Relaxed structures: Cmcm CrB(010) on P63mc MoN(10-10)

4 cells of CrB(010) on 1 of MoN(10-10), with [001] along [0001]; the film is strained by −1.3% and −2.8% in the plane and +1.1% along its normal. The learned potential PET-MAD placed the film on the substrate, for up to three pairs of terminations. DFT then relaxed up to 6 Å on each side of the interface, with the rest of the substrate held and the rest of the film rigid, and the same atoms of each slab alone.

The interface (24 B, 24 Cr, 24 Mo and 24 N atoms), relaxed in r2SCAN+rVV10:
96
Lattice="5.6371 0 0 0 5.7333 0 0 0 38.4" pbc="T T F"
N 4.26 2.861 6.595
N 4.222 5.728 6.583
Mo 5.546 1.385 7.335
Mo 2.896 1.468 7.348
Mo 2.896 4.26 7.347
Mo 5.545 4.346 7.334
N 1.39 2.864 7.812
N 1.437 5.729 7.816
N 4.235 1.429 8.898
N 4.244 4.292 8.897
Mo 0.046 0.001 9.629
Mo 2.782 2.87 9.595
Mo 2.799 5.723 9.633
Mo 0.021 2.856 9.711
N 1.449 1.425 10.502
N 1.438 4.301 10.502
N 4.111 2.866 11.324
N 4.286 5.732 11.312
Mo 0.01 1.549 12.107
Mo 0.01 4.184 12.107
Mo 2.828 1.318 12.241
Mo 2.828 4.416 12.241
N 1.278 0 13.001
N 1.456 2.867 13.003
N 4.275 1.435 13.83
N 4.275 4.299 13.83
Mo 2.828 0 14.523
Mo 2.793 2.867 14.656
Mo 5.612 2.867 14.656
Mo 0.01 0 14.79
N 1.442 1.422 15.46
N 1.442 4.311 15.46
N 4.115 0 16.296
N 4.324 2.867 16.305
Mo 0.01 1.306 17.053
Mo 2.823 1.576 17.112
Mo 2.824 4.158 17.112
Mo 0.011 4.428 17.053
N 1.326 2.867 17.83
N 1.608 0.001 17.851
N 4.15 1.434 18.78
N 4.15 4.301 18.781
Mo 2.492 2.868 19.613
Mo 2.517 0.001 19.789
Mo 5.167 0.002 19.901
N 1.047 1.447 20.039
Mo 5.159 2.867 19.955
N 1.046 4.288 20.039
Cr 3.89 1.439 21.775
Cr 3.89 4.296 21.775
Cr 1.094 1.432 21.88
Cr 1.095 4.303 21.88
B 2.495 0.001 22.417
B 5.3 0.001 22.413
B 2.495 2.868 22.436
B 5.303 2.868 22.416
B 3.897 0.001 23.441
B 3.902 2.868 23.445
B 1.083 0.001 23.465
B 1.081 2.868 23.47
Cr 2.504 1.435 24.104
Cr 5.296 1.432 24.095
Cr 2.504 4.301 24.104
Cr 5.296 4.303 24.095
Cr 1.086 0.001 25.743
Cr 3.906 0.001 25.73
Cr 1.085 2.868 25.741
Cr 3.904 2.868 25.731
B 2.494 1.434 26.37
B 5.313 1.434 26.37
B 2.494 4.301 26.37
B 5.313 4.301 26.37
B 1.085 1.434 27.396
B 3.904 1.434 27.396
B 1.085 4.301 27.396
B 3.904 4.301 27.396
Cr 2.495 0.001 28.029
Cr 5.314 0.001 28.029
Cr 2.495 2.868 28.029
Cr 5.314 2.868 28.029
Cr 1.086 1.436 29.639
Cr 3.904 1.436 29.639
Cr 1.086 4.303 29.639
Cr 3.904 4.303 29.639
B 2.494 0.002 30.306
B 5.313 0.002 30.306
B 2.494 2.868 30.306
B 5.313 2.868 30.306
B 1.086 2.866 31.402
B 3.905 2.866 31.402
B 1.086 5.732 31.402
B 3.905 5.732 31.402
Cr 2.493 1.433 31.843
Cr 5.312 1.433 31.843
Cr 2.493 4.3 31.843
Cr 5.312 4.3 31.843

The strained slab of Cmcm CrB(010) alone (24 B and 24 Cr atoms), relaxed in r2SCAN+rVV10:
48
Lattice="5.6371 0 0 0 5.7333 0 0 0 23.04" pbc="T T F"
Cr 1.092 1.436 6.559
Cr 3.91 1.436 6.559
Cr 1.092 4.303 6.559
Cr 3.91 4.303 6.559
B 2.501 0.003 6.997
B 5.319 0.003 6.997
B 2.501 2.869 6.997
B 5.319 2.869 6.997
B 1.091 0.002 8.072
B 3.91 0.002 8.072
B 1.091 2.869 8.072
B 3.91 2.869 8.072
Cr 2.501 1.436 8.755
Cr 5.319 1.436 8.755
Cr 2.501 4.302 8.755
Cr 5.319 4.302 8.755
Cr 1.091 0.002 10.365
Cr 3.91 0.002 10.365
Cr 1.091 2.869 10.365
Cr 3.91 2.869 10.365
B 2.501 1.436 11.008
B 5.319 1.436 11.008
B 2.501 4.302 11.008
B 5.319 4.302 11.008
B 1.091 1.436 12.034
B 3.91 1.436 12.034
B 1.091 4.302 12.034
B 3.91 4.302 12.034
Cr 2.501 0.003 12.666
Cr 5.319 0.003 12.666
Cr 2.501 2.869 12.666
Cr 5.319 2.869 12.666
Cr 1.092 1.438 14.276
Cr 3.91 1.438 14.276
Cr 1.092 4.304 14.276
Cr 3.91 4.304 14.276
B 2.501 0.003 14.943
B 5.319 0.003 14.943
B 2.501 2.869 14.943
B 5.319 2.869 14.943
B 1.092 0 16.04
B 3.91 0 16.04
B 1.092 2.867 16.04
B 3.91 2.867 16.04
Cr 2.499 1.435 16.48
Cr 5.318 1.435 16.48
Cr 2.499 4.301 16.48
Cr 5.318 4.301 16.48

The interface (24 B, 24 Cr, 24 Mo and 24 N atoms), relaxed in r2SCAN+rVV10:
96
Lattice="5.6371 0 0 0 5.7333 0 0 0 38.4" pbc="T T F"
N 4.214 1.425 6.584
N 4.211 4.296 6.585
Mo 5.54 2.867 7.32
Mo 2.943 5.731 7.287
Mo 2.887 2.859 7.371
Mo 5.578 5.729 7.371
N 1.404 1.426 7.801
N 1.407 4.297 7.798
N 4.276 2.859 8.901
N 4.151 5.726 8.888
Mo 0.027 1.347 9.623
Mo 0.027 4.372 9.621
Mo 2.785 1.515 9.682
Mo 2.787 4.21 9.684
N 1.301 2.862 10.494
N 1.45 5.728 10.495
N 4.258 1.433 11.311
N 4.256 4.3 11.311
Mo 2.828 2.867 12.033
Mo 2.793 0 12.167
Mo 5.612 0 12.167
Mo 0.01 2.867 12.3
N 1.456 1.432 12.993
N 1.456 4.301 12.993
N 4.275 0 13.82
N 4.097 2.867 13.822
Mo 0.01 1.549 14.582
Mo 0.01 4.184 14.582
Mo 2.828 1.318 14.716
Mo 2.828 4.416 14.716
N 1.464 2.876 15.433
N 1.293 5.731 15.454
N 4.189 1.444 16.3
N 4.32 4.34 16.297
Mo 0.016 2.783 17.043
Mo 2.82 2.998 17.039
Mo 2.798 5.663 17.004
Mo 0.004 0.145 17.201
N 1.485 1.474 17.839
N 1.271 4.312 17.831
N 4.277 0.001 18.786
N 4.299 2.88 18.754
Mo 0.328 1.443 19.629
Mo 0.303 4.305 19.725
Mo 3.29 1.455 19.929
Mo 3.287 4.297 19.908
N 1.774 0.017 20.03
N 1.763 2.872 20.046
Cr 4.565 0.008 21.762
Cr 4.564 2.87 21.759
Cr 1.72 0.007 21.87
Cr 1.726 2.88 21.88
B 0.324 1.442 22.419
B 3.154 1.44 22.401
B 0.322 4.309 22.408
B 3.155 4.31 22.404
B 4.554 1.442 23.431
B 4.557 4.309 23.43
B 1.737 1.442 23.459
B 1.735 4.311 23.458
Cr 0.312 0.009 24.093
Cr 3.159 0.009 24.084
Cr 0.313 2.875 24.093
Cr 3.161 2.877 24.084
Cr 1.733 1.443 25.73
Cr 4.55 1.443 25.719
Cr 1.732 4.31 25.732
Cr 4.55 4.31 25.719
B 0.323 0.01 26.358
B 3.141 0.01 26.358
B 0.323 2.877 26.358
B 3.141 2.877 26.358
B 1.732 0.01 27.384
B 4.551 0.01 27.384
B 1.732 2.876 27.384
B 4.551 2.876 27.384
Cr 0.323 1.444 28.017
Cr 3.142 1.444 28.017
Cr 0.323 4.31 28.017
Cr 3.142 4.31 28.017
Cr 1.732 0.012 29.627
Cr 4.551 0.012 29.627
Cr 1.732 2.878 29.627
Cr 4.551 2.878 29.627
B 0.323 1.444 30.294
B 3.141 1.444 30.294
B 0.323 4.31 30.294
B 3.141 4.31 30.294
B 1.733 1.441 31.39
B 4.551 1.441 31.39
B 1.733 4.308 31.39
B 4.551 4.308 31.39
Cr 0.322 0.009 31.831
Cr 3.14 0.009 31.831
Cr 0.322 2.876 31.831
Cr 3.14 2.876 31.831

The interface (24 B, 24 Cr, 24 Mo and 24 N atoms), relaxed in r2SCAN+rVV10:
96
Lattice="5.6371 0 0 0 5.7333 0 0 0 38.4" pbc="T T F"
N 4.214 1.425 6.537
N 4.211 4.296 6.538
Mo 2.943 5.731 7.239
Mo 2.887 2.859 7.323
Mo 5.54 2.867 7.272
Mo 5.578 5.729 7.324
N 1.404 1.426 7.753
N 1.407 4.297 7.751
N 4.151 5.726 8.84
N 4.276 2.859 8.854
Mo 0.027 1.347 9.576
Mo 2.785 1.515 9.634
Mo 2.787 4.21 9.636
Mo 0.027 4.372 9.574
N 1.301 2.862 10.446
N 1.45 5.728 10.448
N 4.258 1.433 11.264
N 4.256 4.3 11.263
Mo 2.828 2.867 11.986
Mo 2.793 0 12.119
Mo 5.612 0 12.119
Mo 0.01 2.867 12.253
N 1.456 1.432 12.946
N 1.456 4.301 12.946
N 4.275 0 13.773
N 4.097 2.867 13.774
Mo 0.01 1.549 14.535
Mo 0.01 4.184 14.535
Mo 2.828 1.318 14.669
Mo 2.828 4.416 14.669
N 1.28 0.002 15.425
N 1.418 2.868 15.445
N 4.258 1.432 16.255
N 4.32 4.309 16.254
Mo 2.822 2.938 16.983
Mo 2.819 5.672 16.957
Mo 0.005 0.063 17.181
Mo 5.633 2.814 17.173
N 1.542 1.433 17.903
N 1.473 4.304 17.902
N 4.191 2.857 18.782
N 4.099 5.728 18.754
Mo 0.016 1.341 19.401
Mo 0.006 4.387 19.384
Mo 2.918 1.45 19.862
Mo 2.924 4.278 19.859
N 1.28 2.864 20.245
N 1.372 5.715 20.279
B 0.59 0.003 21.527
B 0.597 2.876 21.531
B 3.481 0.007 21.575
B 3.471 2.871 21.582
Cr 4.838 1.438 22.2
Cr 4.835 4.305 22.203
Cr 2.089 1.438 22.326
Cr 2.085 4.316 22.32
Cr 0.641 0.009 23.801
Cr 3.435 0.009 23.816
Cr 0.643 2.875 23.805
Cr 3.432 2.876 23.818
B 2.038 1.442 24.507
B 4.863 1.443 24.46
B 2.039 4.309 24.505
B 4.863 4.309 24.459
B 0.62 1.442 25.499
B 3.454 1.442 25.502
B 0.62 4.31 25.499
B 3.453 4.309 25.501
Cr 2.034 0.009 26.135
Cr 4.851 0.009 26.128
Cr 2.033 2.876 26.134
Cr 4.852 2.876 26.128
Cr 0.624 1.443 27.777
Cr 3.443 1.443 27.777
Cr 0.624 4.31 27.777
Cr 3.443 4.31 27.777
B 2.033 0.009 28.404
B 4.852 0.009 28.404
B 2.033 2.876 28.404
B 4.852 2.876 28.404
B 0.624 0.009 29.462
B 3.443 0.009 29.462
B 0.624 2.875 29.462
B 3.443 2.875 29.462
Cr 2.034 1.442 30.035
Cr 4.852 1.442 30.035
Cr 2.034 4.308 30.035
Cr 4.852 4.308 30.035
Cr 0.627 0.01 31.74
Cr 3.446 0.01 31.74
Cr 0.627 2.876 31.74
Cr 3.446 2.876 31.74
B 2.036 1.443 32.141
B 4.855 1.443 32.141
B 2.036 4.31 32.141
B 4.855 4.31 32.141

The strained slab of Cmcm CrB(010) alone (24 B and 24 Cr atoms), relaxed in r2SCAN+rVV10:
48
Lattice="5.6371 0 0 0 5.7333 0 0 0 24" pbc="T T F"
B 0.242 0.047 6.76
B 3.061 0.047 6.76
B 0.242 2.914 6.76
B 3.061 2.914 6.76
Cr 1.652 1.481 7.217
Cr 4.47 1.481 7.217
Cr 1.652 4.347 7.217
Cr 4.47 4.347 7.217
Cr 0.242 0.047 8.892
Cr 3.061 0.047 8.892
Cr 0.242 2.914 8.892
Cr 3.061 2.914 8.892
B 1.652 1.481 9.508
B 4.47 1.481 9.508
B 1.651 4.347 9.508
B 4.47 4.347 9.508
B 0.242 1.481 10.544
B 3.061 1.481 10.544
B 0.242 4.347 10.544
B 3.061 4.347 10.544
Cr 1.652 0.047 11.177
Cr 4.47 0.047 11.177
Cr 1.651 2.914 11.177
Cr 4.47 2.914 11.177
Cr 0.242 1.481 12.814
Cr 3.061 1.481 12.814
Cr 0.242 4.347 12.814
Cr 3.061 4.347 12.814
B 1.651 0.047 13.441
B 4.47 0.047 13.441
B 1.651 2.914 13.441
B 4.47 2.914 13.441
B 0.242 0.046 14.499
B 3.061 0.046 14.499
B 0.242 2.913 14.499
B 3.061 2.913 14.499
Cr 1.651 1.479 15.072
Cr 4.47 1.479 15.072
Cr 1.651 4.346 15.072
Cr 4.47 4.346 15.072
Cr 0.245 0.048 16.777
Cr 3.064 0.048 16.777
Cr 0.245 2.914 16.777
Cr 3.064 2.914 16.777
B 1.654 1.481 17.178
B 4.473 1.481 17.178
B 1.654 4.348 17.178
B 4.473 4.348 17.178
